Relaxed structures from a DFT study of S on Ru's site at the I1 stacking fault on (0001) in Ru (P63/mmc)

They can include metastable forms and reference structures, such as a clean host or a free molecule. Learned potentials proposed many of the starting structures, and made any amorphous part.

A guest at one site (Ru131S), relaxed in r2SCAN:
132
Lattice="8.1128 -4.6839 0 0 9.3679 0 -1.3521 0.7807 23.4827" pbc="T T T"
Ru 5.41 -1.56 2.106
Ru 4.122 0.784 2.108
Ru 6.811 0.786 2.106
S 1.783 1.03 2.084
Ru 5.421 3.121 2.106
Ru -0.041 3.155 2.106
Ru 2.751 3.168 2.107
Ru 1.362 5.453 2.106
Ru 4.097 5.494 2.107
Ru 6.751 5.456 2.106
Ru 2.72 7.741 2.108
Ru -0.005 7.785 2.106
Ru 6.768 -2.354 4.244
Ru 2.704 -0.008 4.248
Ru 1.354 2.332 4.243
Ru 1.351 7.028 4.245
Ru 4.066 -2.344 4.255
Ru 5.429 -0.002 4.255
Ru 4.063 2.34 4.263
Ru 6.765 2.338 4.253
Ru 0.01 4.681 4.255
Ru 2.72 4.691 4.254
Ru 5.416 4.678 4.253
Ru -0.004 9.355 4.269
Ru 6.768 -3.905 6.381
Ru 5.414 -1.567 6.379
Ru 1.355 0.777 6.364
Ru 4.062 0.777 6.382
Ru 6.772 0.777 6.386
Ru 0.005 3.117 6.377
Ru 2.708 3.117 6.382
Ru 5.414 3.119 6.378
Ru 1.356 5.461 6.377
Ru 4.065 5.465 6.386
Ru 0.008 7.804 6.385
Ru 2.708 7.802 6.378
Ru 4.06 -2.343 8.487
Ru 6.766 -2.346 8.48
Ru 0.004 -0.002 8.488
Ru 2.707 -0.004 8.484
Ru 5.412 -0.003 8.486
Ru 1.354 2.339 8.486
Ru 4.059 2.338 8.477
Ru 6.765 2.34 8.487
Ru 0.005 4.679 8.487
Ru 2.708 4.681 8.486
Ru 5.414 4.68 8.487
Ru 1.356 7.024 8.478
Ru 1.357 0.779 10.639
Ru 2.703 -1.558 10.66
Ru 5.412 -1.562 10.659
Ru 4.053 0.781 10.658
Ru 6.762 0.78 10.651
Ru 0.001 3.126 10.662
Ru 2.705 3.12 10.66
Ru 5.406 3.124 10.655
Ru 1.35 5.463 10.654
Ru 4.057 5.465 10.651
Ru 6.758 5.462 10.659
Ru 0.001 7.807 10.662
Ru 4.053 -0.778 12.823
Ru 6.757 -0.778 12.824
Ru -0.002 1.562 12.828
Ru 2.7 1.565 12.825
Ru 5.404 1.562 12.826
Ru 1.35 3.907 12.823
Ru 4.051 3.906 12.825
Ru 6.757 3.904 12.823
Ru -0.005 6.249 12.825
Ru 2.701 6.248 12.825
Ru 5.404 6.247 12.825
Ru 1.346 8.589 12.825
Ru 6.757 -3.899 14.927
Ru 2.698 -1.558 14.931
Ru 5.403 -1.558 14.931
Ru 1.346 0.785 14.927
Ru 4.05 0.784 14.932
Ru 6.755 0.783 14.931
Ru -0.005 3.124 14.929
Ru 2.698 3.124 14.932
Ru 5.403 3.125 14.931
Ru 1.347 5.468 14.931
Ru 4.051 5.468 14.932
Ru -0.005 7.81 14.933
Ru 5.404 -3.12 17.061
Ru 1.345 -0.776 17.06
Ru 4.052 -0.778 17.062
Ru 6.756 -0.778 17.06
Ru -0.004 1.564 17.077
Ru 2.697 1.565 17.063
Ru 5.403 1.564 17.066
Ru 1.347 3.906 17.06
Ru 4.048 3.906 17.062
Ru 6.755 3.906 17.059
Ru -0.006 6.25 17.063
Ru 2.699 6.249 17.066
Ru 6.756 -3.899 19.201
Ru 2.696 -1.557 19.199
Ru 5.402 -1.559 19.209
Ru 1.345 0.783 19.203
Ru 4.049 0.785 19.2
Ru 6.754 0.783 19.199
Ru -0.008 3.125 19.204
Ru 2.696 3.125 19.211
Ru 5.402 3.127 19.2
Ru 1.346 5.468 19.2
Ru 4.051 5.468 19.2
Ru -0.007 7.813 19.209
Ru 5.407 -3.122 21.327
Ru 4.054 -0.781 21.331
Ru 6.759 -0.78 21.329
Ru -0.004 1.562 21.347
Ru 2.702 1.562 21.328
Ru 5.412 1.563 21.325
Ru 1.35 3.905 21.326
Ru 4.054 3.904 21.331
Ru 6.76 3.904 21.326
Ru -0.003 6.247 21.33
Ru 2.705 6.251 21.325
Ru 1.35 8.588 21.33
Ru 2.711 3.124 23.442
Ru -1.345 5.466 23.449
Ru 6.754 5.457 23.439
Ru 2.71 -1.56 23.45
Ru 5.412 -1.571 23.46
Ru 1.348 0.774 23.461
Ru 4.073 0.781 23.451
Ru -0.002 3.119 23.463
Ru 5.41 3.122 23.452
Ru 1.364 5.476 23.451
Ru 4.059 5.461 23.452
Ru -0.003 7.81 23.461

A guest at one site (Ru131S), relaxed in r2SCAN:
132
Lattice="8.1128 -4.6839 0 0 9.3679 0 -1.3521 0.7807 23.4827" pbc="T T T"
S 0.36 -0.208 0.248
Ru 6.775 -3.912 2.099
Ru 2.723 -1.572 2.122
Ru 5.418 -1.575 2.108
Ru 1.391 0.793 2.128
Ru 4.08 0.773 2.115
Ru 6.778 0.774 2.116
Ru 0.005 3.119 2.103
Ru 2.719 3.111 2.116
Ru 5.415 3.12 2.103
Ru 1.37 5.448 2.115
Ru 4.073 5.463 2.108
Ru 0.009 7.767 2.128
Ru 6.776 -2.353 4.239
Ru 4.069 -2.35 4.248
Ru 0.01 -0.006 4.238
Ru 4.067 2.337 4.248
Ru 0.01 4.677 4.248
Ru 5.426 4.676 4.239
Ru 2.722 -0.008 4.259
Ru 5.423 -0.008 4.253
Ru 1.362 2.344 4.261
Ru 6.763 2.332 4.261
Ru 2.718 4.674 4.253
Ru 1.368 7.015 4.259
Ru 6.771 -3.909 6.382
Ru 2.716 -1.569 6.381
Ru 5.422 -1.57 6.377
Ru 1.361 0.776 6.381
Ru 4.069 0.775 6.382
Ru 6.77 0.772 6.382
Ru 0.008 3.114 6.377
Ru 2.716 3.118 6.382
Ru 5.42 3.12 6.377
Ru 1.363 5.456 6.382
Ru 4.07 5.457 6.377
Ru 0.009 7.801 6.381
Ru 4.063 -2.346 8.486
Ru 6.77 -2.348 8.486
Ru 0.009 -0.005 8.478
Ru 2.713 -0.004 8.485
Ru 5.417 -0.006 8.485
Ru 1.36 2.339 8.488
Ru 4.066 2.337 8.486
Ru 6.767 2.337 8.488
Ru 0.009 4.677 8.486
Ru 2.714 4.679 8.485
Ru 5.418 4.679 8.486
Ru 1.36 7.02 8.485
Ru 6.763 -3.905 10.666
Ru 2.71 -1.565 10.656
Ru 5.41 -1.565 10.653
Ru 1.354 0.782 10.654
Ru 4.056 0.78 10.656
Ru 6.763 0.783 10.654
Ru 0.007 3.119 10.655
Ru 2.703 3.119 10.654
Ru 5.415 3.118 10.655
Ru 1.353 5.465 10.656
Ru 4.06 5.465 10.653
Ru -0.001 7.804 10.654
Ru 5.408 -3.122 12.822
Ru 1.348 -0.778 12.824
Ru 4.053 -0.779 12.824
Ru 6.757 -0.778 12.826
Ru -0.003 1.564 12.82
Ru 2.7 1.563 12.825
Ru 5.405 1.563 12.825
Ru 1.349 3.905 12.825
Ru 4.052 3.905 12.826
Ru 6.757 3.904 12.82
Ru -0.004 6.248 12.825
Ru 2.701 6.247 12.824
Ru 6.755 -3.9 14.94
Ru 2.695 -1.556 14.929
Ru 5.403 -1.559 14.925
Ru 1.345 0.784 14.927
Ru 4.05 0.784 14.932
Ru 6.755 0.782 14.929
Ru -0.008 3.126 14.926
Ru 2.7 3.127 14.929
Ru 5.401 3.128 14.926
Ru 1.346 5.468 14.932
Ru 4.051 5.468 14.925
Ru -0.007 7.811 14.927
Ru 5.4 -3.118 17.062
Ru 1.34 -0.774 17.07
Ru 4.048 -0.776 17.058
Ru 6.753 -0.779 17.071
Ru -0.008 1.566 17.061
Ru 2.695 1.567 17.06
Ru 5.4 1.566 17.057
Ru 1.344 3.908 17.057
Ru 4.051 3.908 17.071
Ru 6.752 3.908 17.061
Ru 2.696 6.249 17.058
Ru -0.009 6.25 17.06
Ru 6.747 -3.895 19.217
Ru 2.692 -1.554 19.2
Ru 5.396 -1.554 19.195
Ru 1.341 0.788 19.198
Ru 4.048 0.788 19.194
Ru 6.749 0.784 19.202
Ru -0.008 3.126 19.203
Ru 2.695 3.131 19.202
Ru 5.401 3.128 19.203
Ru 1.341 5.468 19.194
Ru 4.043 5.471 19.195
Ru -0.012 7.812 19.198
Ru 5.4 -3.118 21.303
Ru 1.34 -0.774 21.318
Ru 4.043 -0.775 21.32
Ru 6.752 -0.783 21.331
Ru -0.026 1.571 21.314
Ru 2.707 1.563 21.323
Ru 5.403 1.56 21.32
Ru 1.35 3.908 21.32
Ru 4.054 3.912 21.331
Ru 6.739 3.921 21.314
Ru 0 6.242 21.323
Ru 2.692 6.253 21.32
Ru 5.397 -1.542 23.445
Ru 4.033 5.465 23.445
Ru 2.705 -1.562 23.455
Ru 1.392 0.774 23.454
Ru 4.088 0.77 23.46
Ru 2.697 3.117 23.456
Ru 5.366 3.089 23.455
Ru 0.007 3.176 23.455
Ru 1.377 5.442 23.46
Ru -1.351 5.473 23.456
Ru 0.025 7.775 23.454
